Relaxed structures from a DFT study of F on O's site in a stack of monoclinic HfO2(010) between TiN(001) electrodes

They can include metastable forms and reference structures, such as a clean host or a free molecule. Learned potentials proposed many of the starting structures, and made any amorphous part.

A periodic cell (FHf56N60O111Ti60), relaxed in HSE06:
288
Lattice="10.59 0 0 3.6134 10.0883 0 0.1023 0.1834 29.9502" pbc="T T T"
N 10.06 4.491 0.017
Ti 3.905 5.838 0.033
N 12.414 6.166 0.05
Ti 10.389 6.584 0.013
Ti 8.655 9.098 0.045
N 6.577 9.488 0.047
N 9.413 0.25 0.1
Ti 7.365 0.672 0.078
N 5.302 1.094 0.095
Ti 3.298 1.373 0.066
Ti 9.678 2.366 0.117
Ti 5.721 3.19 0.1
Ti 12.059 4.147 0.111
Ti 8.035 4.906 0.071
N 5.955 5.312 0.065
Ti 6.273 7.415 0.07
N 10.71 8.669 0.101
Ti 4.475 9.818 0.103
Ti 12.693 8.254 0.211
N 3.268 1.517 2.101
Ti 1.221 1.944 2.119
N 9.747 2.382 2.136
Ti 7.69 2.813 2.137
N 5.636 3.211 2.13
Ti 3.58 3.648 2.087
N 1.524 4.042 2.133
Ti 10.073 4.496 2.123
N 8.005 4.898 2.128
Ti 5.956 5.314 2.139
N 3.897 5.727 2.119
N 10.373 6.575 2.144
Ti 8.313 6.991 2.134
N 6.274 7.398 2.129
Ti 4.233 7.807 2.088
N 8.62 9.088 2.146
N 4.511 9.927 2.131
Ti 9.422 0.296 2.177
N 7.378 0.69 2.151
Ti 5.309 1.094 2.181
Ti 12.416 6.122 2.156
N 12.735 8.255 2.156
Ti 10.644 8.661 2.19
Ti 6.597 9.492 2.154
N 9.435 0.275 4.236
N 5.326 1.114 4.241
Ti 3.259 1.542 4.214
N 1.216 1.949 4.203
Ti 9.749 2.379 4.215
N 7.695 2.798 4.24
Ti 5.644 3.24 4.204
N 3.584 3.628 4.218
Ti 1.52 4.068 4.204
N 5.951 5.309 4.233
N 4.21 7.827 4.223
N 6.573 9.515 4.237
Ti 4.496 9.917 4.225
Ti 7.405 0.709 4.28
N 10.061 4.478 4.255
Ti 8.015 4.896 4.263
Ti 3.903 5.729 4.263
N 12.432 6.154 4.259
Ti 10.369 6.568 4.307
N 8.318 6.995 4.256
Ti 6.253 7.391 4.255
Ti 12.743 8.255 4.256
N 10.681 8.686 4.271
Ti 8.64 9.071 4.263
Ti 9.446 0.277 6.318
Ti 5.326 1.126 6.299
N 3.269 1.534 6.313
Ti 1.236 1.983 6.26
N 9.754 2.38 6.313
Ti 7.679 2.811 6.334
Ti 3.575 3.629 6.332
N 1.535 4.052 6.325
Ti 5.942 5.309 6.347
N 3.893 5.73 6.335
N 10.378 6.585 6.343
N 6.266 7.404 6.324
Ti 4.211 7.81 6.324
N 12.747 8.268 6.323
N 8.634 9.11 6.334
Ti 6.597 9.506 6.346
N 4.525 9.939 6.303
N 7.39 0.704 6.351
N 5.631 3.221 6.371
Ti 10.083 4.492 6.411
N 8.004 4.897 6.35
Ti 12.418 6.154 6.389
Ti 8.342 6.999 6.398
Ti 10.66 8.684 6.389
N 1.232 1.966 8.335
Ti 9.809 2.304 8.349
Ti 12.862 8.36 8.343
Ti 8.603 9.23 8.342
Ti 4.532 9.972 8.332
Ti 7.398 0.857 8.376
N 5.331 1.123 8.435
Ti 3.259 1.562 8.364
N 7.684 2.813 8.446
Ti 1.563 3.96 8.37
Ti 7.902 4.785 8.38
Ti 3.958 5.7 8.371
Ti 10.396 6.57 8.357
Ti 6.187 7.398 8.354
N 4.213 7.839 8.395
N 9.47 0.291 8.476
Ti 5.571 3.177 8.52
N 3.543 3.621 8.481
N 8.355 7.001 8.547
N 10.673 8.721 8.533
N 6.58 9.501 8.516
N 10.058 4.473 8.573
N 5.943 5.3 8.553
N 12.45 6.197 8.562
O 3.136 1.392 10.438
O 4.52 9.916 10.43
O 7.718 0.706 10.506
O 9.955 2.29 10.455
O 6.376 7.374 10.469
O 12.647 8.392 10.524
O 5.235 3.357 10.615
O 12.111 4.249 10.595
O 7.974 4.978 10.596
O 3.89 5.714 10.574
Hf 9.999 4.192 10.72
Hf 12.618 6.332 10.656
O 10.453 6.638 10.677
Hf 8.335 6.964 10.681
O 8.581 9.035 10.695
Hf 10.643 9.026 10.655
Hf 6.427 9.53 10.736
Hf 9.707 0.355 11.069
Hf 3.312 3.117 11.309
Hf 5.79 5.223 11.261
O 5.775 6.583 12.744
O 11.128 9.065 12.736
O 9.741 4.208 12.793
O 4.235 4.37 12.778
O 8.819 6.792 12.832
O 6.324 9.346 12.798
O 9.52 1.358 12.866
O 4.128 1.762 12.881
O 6.851 4.127 12.858
O 3.419 8.953 12.878
O 1.88 3.268 12.994
O 12.251 6.253 12.974
Hf 10.625 7.327 13.646
Hf 5.474 2.98 13.844
Hf 4.913 7.939 13.787
Hf 10.722 2.788 13.893
Hf 2.788 4.89 14.109
Hf 8.214 5.088 14.085
Hf 12.784 9.923 14.229
Hf 3.808 0.205 14.251
O 5.628 1.153 14.778
O 4.335 6.182 14.912
O 10.789 1.058 14.978
O 9.922 6.101 15.064
O 4.117 3.67 15.32
O 9.366 3.661 15.318
O 11.33 8.586 15.269
O 5.977 8.835 15.315
O 8.562 8.903 15.315
O 1.416 3.837 15.384
O 6.756 3.764 15.358
O 7.204 6.244 15.518
O 3.355 8.732 15.506
O 8.162 1.041 15.655
O 2.838 1.203 15.671
F 12.547 6.194 15.72
Hf 5.508 5.203 16.31
Hf 10.049 10.097 16.281
Hf 10.764 5.059 16.544
Hf 4.753 10.14 16.452
Hf 8.087 2.775 16.796
Hf 7.368 7.903 16.762
Hf 2.854 2.868 16.878
Hf 12.649 7.972 16.942
O 6.391 1.739 17.445
O 1.151 1.808 17.535
O 5.622 6.865 17.474
O 10.963 6.813 17.563
O 4.283 4.245 17.838
O 9.541 4.178 17.884
O 8.79 9.246 17.852
O 6.15 9.28 17.933
O 11.418 9.279 17.949
O 6.922 4.204 17.955
O 1.628 4.255 17.983
O 3.473 9.297 17.959
O 8.279 6.788 18.241
O 3.789 1.806 18.322
O 9.048 1.779 18.33
O 2.994 6.813 18.29
Hf 10.787 2.834 19.035
Hf 5.532 2.857 18.967
Hf 4.71 7.881 19.009
Hf 9.957 7.88 18.997
Hf 8.194 5.075 19.431
Hf 7.411 10.149 19.417
Hf 2.947 5.106 19.455
Hf 12.664 10.169 19.469
O 5.528 1.126 20.098
O 10.779 1.125 20.109
O 4.671 6.155 20.096
O 9.929 6.152 20.108
O 5.959 8.787 20.444
O 1.508 3.724 20.471
O 6.801 3.71 20.476
O 9.435 3.706 20.545
O 8.608 8.77 20.544
O 11.24 8.782 20.475
O 4.166 3.728 20.552
O 3.312 8.767 20.556
O 2.876 1.114 20.902
O 7.273 6.175 20.862
O 12.617 6.182 20.912
O 8.157 1.121 20.982
Hf 5.604 5.101 21.601
Hf 10.881 5.117 21.576
Hf 4.74 10.201 21.594
Hf 10.034 10.192 21.618
Hf 2.89 2.811 22.047
Hf 7.307 7.876 21.994
Hf 12.625 7.909 22.028
Hf 8.216 2.828 22.127
O 1.164 1.827 22.696
O 10.934 6.809 22.742
O 5.583 6.85 22.703
O 6.464 1.773 22.835
O 9.605 4.306 23.022
O 3.445 9.364 23.05
O 1.744 4.226 23.105
O 4.313 4.245 23.104
O 6.937 4.224 23.114
O 6.126 9.3 23.068
O 8.728 9.313 23.09
O 11.406 9.274 23.115
O 8.265 6.831 23.422
O 3.746 1.804 23.606
O 9.273 1.807 23.562
O 2.959 6.932 23.575
Hf 10.881 3.026 24.232
Hf 9.94 7.884 24.175
Hf 4.704 8.079 24.171
Hf 5.458 2.885 24.293
Hf 8.166 5.142 24.617
Hf 2.997 5.187 24.554
Hf 7.351 10.05 24.627
Hf 12.609 10.087 24.663
O 5.199 1.227 25.536
O 11.863 4.804 25.476
O 4.712 6.552 25.546
O 9.376 3.778 25.639
O 6.799 3.894 25.626
O 9.613 6.343 25.593
O 8.569 8.71 25.605
O 11.143 8.874 25.569
O 5.866 9.051 25.61
O 0.929 1.875 25.681
O 4.138 3.954 25.735
O 3.307 8.865 25.69
O 7.991 1.323 25.806
Hf 10.007 10.142 26.648
Hf 6.033 5.432 26.927
Hf 10.524 4.861 27.065
Hf 4.576 8.141 27.239
Hf 7.911 2.863 27.254
Hf 8.49 7.267 27.255
Hf 1.164 1.842 27.683
Hf 3.715 3.764 27.825
O 8.124 5.066 27.751
O 6.434 7.362 27.769
O 3.186 1.838 27.858
O 9.876 2.818 27.913
O 5.832 3.537 27.921
O 1.639 4.052 27.912
O 4.135 5.934 27.88
O 10.373 6.65 27.953
O 8.911 9.15 28.008
O 4.509 9.994 27.961
O 7.313 1.087 28.087
N 4.276 8.009 29.781
N 1.283 2.079 29.925
N 7.805 2.988 29.917
N 3.684 3.81 29.925
N 8.421 7.167 29.911
